Relaxed structures: Fm-3m Pt(111) on F-43m CuI(110)

15 cells of Pt(111) on 4 of CuI(110), with [10-1] along [1-10]; the film is strained by +1.4% and −0.7% in the plane and −0.3% along its normal. The learned potential PET-MAD placed the film on the substrate, for up to three pairs of terminations. DFT then relaxed up to 6 Å on each side of the interface, with the rest of the substrate held and the rest of the film rigid, and the same atoms of each slab alone.

The interface (Cu36I36Pt90), relaxed in r2SCAN+rVV10:
162
Lattice="-8.4643 0 0 -4.2321 -11.9703 0 0 0 44.8" pbc="T T F"
I -10.597 -10.539 7.102
I -6.365 -10.539 7.102
I -6.365 -4.554 7.102
I -2.132 -4.554 7.102
Cu -8.482 -11.303 8.293
Cu -4.25 -11.303 8.293
Cu -8.482 -5.318 8.293
Cu -4.25 -5.318 8.293
Cu -10.559 -9.253 9.284
Cu -6.327 -9.253 9.284
Cu -6.327 -3.268 9.284
Cu -2.095 -3.268 9.284
I -8.451 -7.624 9.416
I -4.219 -7.624 9.416
I -8.451 -1.639 9.416
I -4.219 -1.639 9.416
Cu -8.458 -6.029 11.418
Cu -4.226 -6.029 11.418
Cu -8.458 -0.044 11.418
Cu -4.226 -0.044 11.418
I -10.576 -10.522 11.54
I -6.344 -10.522 11.54
I -6.344 -4.537 11.54
I -2.112 -4.537 11.54
Cu -10.58 -8.978 13.614
Cu -6.348 -8.978 13.614
I -8.464 -7.481 13.614
I -4.232 -7.481 13.614
Cu -6.348 -2.993 13.614
Cu -2.116 -2.993 13.614
I -8.464 -1.496 13.614
I -4.232 -1.496 13.614
I -10.58 -10.474 15.73
I -6.348 -10.474 15.73
Cu -8.464 -5.985 15.73
Cu -4.232 -5.985 15.73
I -6.348 -4.489 15.73
I -2.116 -4.489 15.73
Cu -4.232 0 15.73
Cu 0 0 15.73
Cu -10.58 -8.978 17.846
Cu -6.348 -8.978 17.846
I -8.464 -7.481 17.846
I -4.232 -7.481 17.846
Cu -6.348 -2.993 17.846
Cu -2.116 -2.993 17.846
I -8.464 -1.496 17.846
I -4.232 -1.496 17.846
Cu -4.235 -11.895 19.888
I -6.382 -10.507 19.912
I -6.33 -4.545 19.904
I -10.573 -10.463 19.962
Cu -8.518 -5.968 19.969
Cu -4.137 -5.954 19.954
I -2.1 -4.405 20.007
Cu -4.253 -0.014 19.953
Cu -6.487 -8.979 21.978
I -4.361 -7.561 22.01
Cu -6.252 -3.043 22.022
I -8.315 -1.486 21.985
Cu -10.678 -8.93 22.11
I -8.558 -7.506 22.065
I -4.27 -1.431 22.133
Cu -2.008 -2.657 22.584
I -6.437 -4.838 23.786
I -2.493 -4.82 23.771
I -10.673 -10.643 24.031
I -6.338 -10.546 23.972
Cu -3.135 -7.802 24.342
Cu -8.73 -6.189 24.432
Cu -8.927 -1.544 24.463
Cu -3.099 -1.438 24.48
Pt -11.574 -9.487 26.341
Pt -4.554 -7.075 26.342
Pt -3.114 -4.696 26.346
Pt -10.164 -11.918 26.435
Pt -5.95 -9.444 26.355
Pt -10.164 -7.108 26.372
Pt -7.351 -7.091 26.41
Pt -5.962 -4.678 26.353
Pt -7.359 -2.296 26.395
Pt -4.569 -2.313 26.386
Pt -7.402 -11.853 26.486
Pt -4.522 -11.897 26.483
Pt -8.752 -9.454 26.495
Pt -8.759 -4.671 26.503
Pt -1.735 -2.298 26.458
Pt -5.933 -7.897 28.633
Pt -3.122 -7.893 28.628
Pt -4.528 -5.476 28.615
Pt -10.179 -10.267 28.725
Pt -7.346 -10.262 28.743
Pt -4.521 -10.272 28.684
Pt -8.764 -7.852 28.73
Pt -10.194 -5.489 28.712
Pt -7.338 -5.485 28.724
Pt -8.769 -3.088 28.724
Pt -5.949 -3.098 28.669
Pt -3.127 -3.091 28.685
Pt -7.346 -0.704 28.734
Pt -4.541 -0.698 28.715
Pt -1.712 -0.689 28.752
Pt -11.593 -11.066 30.948
Pt -10.194 -8.661 30.939
Pt -7.346 -8.655 30.945
Pt -4.536 -8.671 30.914
Pt -5.931 -6.29 30.908
Pt -3.141 -6.288 30.908
Pt -7.349 -3.888 30.949
Pt -4.543 -3.91 30.915
Pt -1.729 -3.885 30.947
Pt -5.939 -1.503 30.936
Pt -3.133 -1.498 30.945
Pt -8.77 -11.062 30.96
Pt -5.942 -11.057 30.954
Pt -8.773 -6.27 30.951
Pt -8.766 -1.497 30.951
Pt -10.187 -11.877 33.17
Pt -7.366 -11.877 33.17
Pt -4.545 -11.877 33.17
Pt -11.598 -9.483 33.17
Pt -8.777 -9.483 33.17
Pt -5.955 -9.483 33.17
Pt -10.187 -7.089 33.17
Pt -7.366 -7.089 33.17
Pt -4.545 -7.089 33.17
Pt -8.777 -4.695 33.17
Pt -5.955 -4.695 33.17
Pt -3.134 -4.695 33.17
Pt -7.366 -2.301 33.17
Pt -4.545 -2.301 33.17
Pt -1.723 -2.301 33.17
Pt -10.184 -10.274 35.41
Pt -7.363 -10.274 35.41
Pt -4.542 -10.274 35.41
Pt -8.774 -7.88 35.41
Pt -5.952 -7.88 35.41
Pt -3.131 -7.88 35.41
Pt -10.184 -5.486 35.41
Pt -7.363 -5.486 35.41
Pt -4.542 -5.486 35.41
Pt -8.774 -3.092 35.41
Pt -5.952 -3.092 35.41
Pt -3.131 -3.092 35.41
Pt -7.363 -0.698 35.41
Pt -4.542 -0.698 35.41
Pt -1.72 -0.698 35.41
Pt -11.593 -11.068 37.69
Pt -8.771 -11.068 37.69
Pt -5.95 -11.068 37.69
Pt -10.182 -8.674 37.69
Pt -7.361 -8.674 37.69
Pt -4.539 -8.674 37.69
Pt -8.771 -6.279 37.69
Pt -5.95 -6.279 37.69
Pt -3.129 -6.279 37.69
Pt -7.361 -3.885 37.69
Pt -4.539 -3.885 37.69
Pt -1.718 -3.885 37.69
Pt -8.771 -1.491 37.69
Pt -5.95 -1.491 37.69
Pt -3.128 -1.491 37.69

The strained slab of Fm-3m Pt(111) alone (Pt90), relaxed in r2SCAN+rVV10:
90
Lattice="-8.4643 0 0 -4.2321 -11.9703 0 0 0 25.6" pbc="T T F"
Pt -10.14 -11.861 7.186
Pt -7.318 -11.861 7.186
Pt -4.497 -11.861 7.186
Pt -11.55 -9.467 7.186
Pt -8.728 -9.467 7.186
Pt -5.908 -9.466 7.186
Pt -10.139 -7.073 7.186
Pt -7.317 -7.073 7.186
Pt -4.497 -7.073 7.186
Pt -8.728 -4.679 7.186
Pt -5.907 -4.678 7.186
Pt -3.086 -4.678 7.186
Pt -7.318 -2.285 7.186
Pt -4.497 -2.284 7.186
Pt -1.675 -2.284 7.186
Pt -10.147 -10.245 9.46
Pt -7.326 -10.246 9.46
Pt -4.504 -10.246 9.46
Pt -8.736 -7.852 9.46
Pt -5.915 -7.852 9.461
Pt -3.094 -7.851 9.46
Pt -10.147 -5.458 9.46
Pt -7.326 -5.458 9.46
Pt -4.505 -5.458 9.46
Pt -8.737 -3.064 9.46
Pt -5.915 -3.064 9.46
Pt -3.094 -3.064 9.46
Pt -7.326 -0.669 9.46
Pt -4.505 -0.67 9.46
Pt -1.683 -0.67 9.46
Pt -11.578 -11.038 11.689
Pt -8.756 -11.038 11.689
Pt -5.935 -11.038 11.689
Pt -10.167 -8.644 11.689
Pt -7.346 -8.644 11.689
Pt -4.524 -8.644 11.689
Pt -8.757 -6.25 11.689
Pt -5.935 -6.25 11.689
Pt -3.114 -6.25 11.689
Pt -7.346 -3.856 11.689
Pt -4.524 -3.856 11.689
Pt -1.703 -3.856 11.689
Pt -8.757 -1.462 11.689
Pt -5.935 -1.462 11.689
Pt -3.114 -1.462 11.689
Pt -10.178 -11.844 13.92
Pt -7.357 -11.844 13.92
Pt -4.536 -11.844 13.92
Pt -11.589 -9.45 13.92
Pt -8.768 -9.45 13.92
Pt -5.946 -9.45 13.92
Pt -10.178 -7.056 13.92
Pt -7.357 -7.056 13.92
Pt -4.536 -7.056 13.92
Pt -8.768 -4.662 13.92
Pt -5.946 -4.662 13.92
Pt -3.125 -4.662 13.92
Pt -7.357 -2.268 13.92
Pt -4.536 -2.268 13.92
Pt -1.714 -2.268 13.92
Pt -10.176 -10.241 16.16
Pt -7.354 -10.241 16.16
Pt -4.533 -10.241 16.16
Pt -8.765 -7.847 16.16
Pt -5.943 -7.847 16.16
Pt -3.122 -7.847 16.16
Pt -10.176 -5.453 16.16
Pt -7.354 -5.453 16.16
Pt -4.533 -5.453 16.16
Pt -8.765 -3.058 16.16
Pt -5.943 -3.058 16.16
Pt -3.122 -3.058 16.16
Pt -7.354 -0.664 16.16
Pt -4.533 -0.664 16.16
Pt -1.711 -0.664 16.16
Pt -11.584 -11.034 18.439
Pt -8.762 -11.034 18.439
Pt -5.941 -11.034 18.439
Pt -10.173 -8.64 18.439
Pt -7.352 -8.64 18.439
Pt -4.53 -8.64 18.439
Pt -8.762 -6.246 18.439
Pt -5.941 -6.246 18.439
Pt -3.12 -6.246 18.439
Pt -7.352 -3.852 18.439
Pt -4.53 -3.852 18.439
Pt -1.709 -3.852 18.439
Pt -8.762 -1.458 18.439
Pt -5.941 -1.458 18.439
Pt -3.12 -1.458 18.439
